Relaxed point defects in Ba2HfOsO6 (Fm-3m)

Each is one defect in a periodic cell, named by the atoms that it adds and removes. Nearby atoms may have rearranged, and its site needn't be the most stable one. Unless it was free, the lattice is the bulk crystal's, which may come from another functional.

One O vacancy (Ba12Hf6O35Os6, net moment 11.8 μB), relaxed in PBEsol:
59
Lattice="8.1373 4.0686 -4.0686 4.0686 -8.1373 -4.0686 -8.1373 4.0686 -4.0686" pbc="T T T"
O 4.162 0.001 -10.22
Ba 2.037 2.004 -10.197
O 2.001 -0.013 -8.16
O 4.056 -2.065 -8.138
O -0.055 -2.017 -8.136
O 8.107 -1.996 -8.137
O -2 0.026 -8.129
Os -0.008 -0.002 -8.136
Hf 4.076 0.004 -8.132
O 6.138 0.009 -8.11
Os 8.126 -0.001 -8.141
O 0.005 1.996 -8.139
O 4.075 2.073 -8.136
O 2.07 4.042 -8.147
Hf 0.008 4.063 -8.141
Os 4.057 4.072 -8.136
O 0.094 6.151 -8.138
O -0.057 -4.068 -6.086
O 4.056 -4.071 -6.138
O 8.11 -4.069 -6.062
Ba -2.032 -2.006 -6.07
Ba 2.037 -2.025 -6.097
Ba 6.099 -2.028 -6.101
O -4.068 -0.003 -6.07
O -0.002 0.001 -6.134
O 4.073 0.002 -6.065
O 8.144 -0.001 -6.141
Ba -2.031 2.028 -6.112
Ba 2.03 2.032 -6.109
Ba 6.105 2.06 -6.073
O -4.123 4.068 -6.12
O -0.013 4.069 -6.072
O 4.038 4.068 -6.142
Ba -2.023 6.145 -6.145
Ba 2.031 6.077 -6.077
O 4.164 -6.156 -4.068
O 1.998 -4.101 -4.09
Hf 4.075 -4.073 -4.073
O 0.001 -2.067 -4.066
O 4.067 -2.003 -4.069
Hf 0.006 0.005 -4.064
O 2.069 -0.009 -4.095
Os 4.061 -0.001 -4.067
O 6.07 0.023 -4.055
O -4.125 2.018 -4.069
O 4.041 1.994 -4.068
O -0.013 2.069 -4.066
Os -7.948 4.067 -4.067
Hf -4.007 4.069 -4.069
O -2.028 4.069 -4.069
Os -0.014 4.069 -4.069
O 1.964 4.068 -4.068
Hf 4.05 4.068 -4.068
O 6.06 4.069 -4.069
O -2.07 0.021 -4.036
Ba 2.037 -2.068 -2.062
Ba 2.036 2.059 -2.059
O 0.095 -0.001 -1.981
Ba -2.028 1.991 -1.991
